Relaxed surfaces of WHf7C8 (Fm-3m)

Miller indices refer to the conventional cell with roughly a = 9.2 Å. A slab's termination, or an adsorbate's site, needn't be the most stable one. Unless it was free, the lattice is the bulk crystal's, which may come from another functional.

A (100) slab (24 C, 21 Hf and 3 W atoms), relaxed in r2SCAN with the first 16 atoms held:
48
Lattice="6.4986 0 0 0 6.4986 0 0 0 26.5428" pbc="T T F"
C 3.249 3.249 12.095
C 0 0 12.205
C 3.249 0 12.15
Hf 1.625 1.625 12.15
Hf 4.874 1.625 12.15
C 0 3.249 12.15
Hf 1.625 4.874 12.15
Hf 4.874 4.874 12.15
W 0 0 14.448
Hf 3.249 0 14.448
C 1.586 1.586 14.448
C 4.913 1.586 14.448
Hf 0 3.249 14.448
Hf 3.249 3.249 14.448
C 1.586 4.913 14.448
C 4.913 4.913 14.448
C 3.249 0 7.547
C 0 3.249 7.547
C 0 0 7.57
Hf 1.622 1.622 7.637
Hf 4.877 1.622 7.637
Hf 1.622 4.877 7.637
Hf 4.877 4.877 7.637
C 3.249 3.249 7.673
C 1.663 1.663 9.835
C 4.836 1.663 9.835
C 1.663 4.836 9.835
C 4.836 4.836 9.835
Hf 0 0 9.9
Hf 3.249 0 9.879
Hf 0 3.249 9.879
W 3.249 3.249 9.874
Hf 1.605 1.605 16.704
Hf 4.893 1.605 16.704
Hf 1.605 4.893 16.704
Hf 4.893 4.893 16.704
C 0 0 16.765
C 3.249 0 16.778
C 0 3.249 16.778
C 3.249 3.249 16.827
W 3.249 3.249 18.804
Hf 0 0 18.966
Hf 3.249 0 18.981
Hf 0 3.249 18.981
C 1.683 1.683 19.054
C 4.816 1.683 19.054
C 1.683 4.816 19.054
C 4.816 4.816 19.054
